Relaxed structures from a DFT study of these cases:
- bulk tetragonal (P4mm) PbTiO3; stress-free
- bulk fcc Ag; stress-free
- a shorted capacitor of tetragonal (P4mm) PbTiO3 (001) between Ag(001) electrodes; 17 cation planes thick, ending in TiO2, fcc Ag strained to fit the film, abrupt single-domain model

They can include metastable forms, forms that only their symmetry keeps from distorting, and reference structures, such as a clean host or a free molecule. Many lattices were held, and may come from another functional. Learned potentials proposed many of the starting structures, and made any amorphous part.

The film's bulk crystal (PbTiO3), relaxed in r2SCAN+rVV10 with the lattice free:
{"group": "P4mm", "cell": {"a": 3.879, "c": 4.179}, "sites": [["O", "1b", 0.5, 0.5, 0.8859], ["O", "2c", 0, 0.5, 0.3812], ["Pb", "1a", 0, 0, 0.999], ["Ti", "1b", 0.5, 0.5, 0.4628]]}

A periodic stack of film and electrode (10 Ag, 26 O, 8 Pb and 9 Ti atoms), relaxed in r2SCAN+rVV10 with its third lattice vector free:
53
Lattice="3.8785 0 0 0 3.8785 0 0 0 45.8084" pbc="T T T"
O 1.939 0 1.678
O 0 1.939 1.678
Ti 1.939 1.939 1.921
O 1.939 1.939 3.743
Pb 0 0 4.014
O 1.939 0 5.735
O 0 1.939 5.735
Ti 1.939 1.939 5.964
O 1.939 1.939 7.789
Pb 0 0 8.068
O 1.939 0 9.783
O 0 1.939 9.783
Ti 1.939 1.939 10.01
O 1.939 1.939 11.836
Pb 0 0 12.116
O 1.939 0 13.831
O 0 1.939 13.831
Ti 1.939 1.939 14.058
O 1.939 1.939 15.884
Pb 0 0 16.163
O 1.939 0 17.877
O 0 1.939 17.877
Ti 1.939 1.939 18.101
O 1.939 1.939 19.93
Pb 0 0 20.204
O 1.939 0 21.917
O 0 1.939 21.917
Ti 1.939 1.939 22.12
O 1.939 1.939 23.971
Pb 0 0 24.223
O 1.939 0 25.952
O 0 1.939 25.952
Ti 1.939 1.939 26.076
O 1.939 1.939 28.006
Pb 0 0 28.229
Ti 1.939 1.939 29.947
O 1.939 0 29.97
O 0 1.939 29.97
Ag 1.939 0 32.488
Ag 0 1.939 32.488
Ag 0 0 34.644
Ag 1.939 1.939 34.611
Ag 1.939 0 36.809
Ag 0 1.939 36.809
Ag 0 0 38.994
Ag 1.939 1.939 39.004
Ag 1.939 0 41.15
Ag 0 1.939 41.15
O 1.939 0 43.433
O 0 1.939 43.433
Ti 1.939 1.939 43.719
O 1.939 1.939 45.508
Pb 0 0 45.731
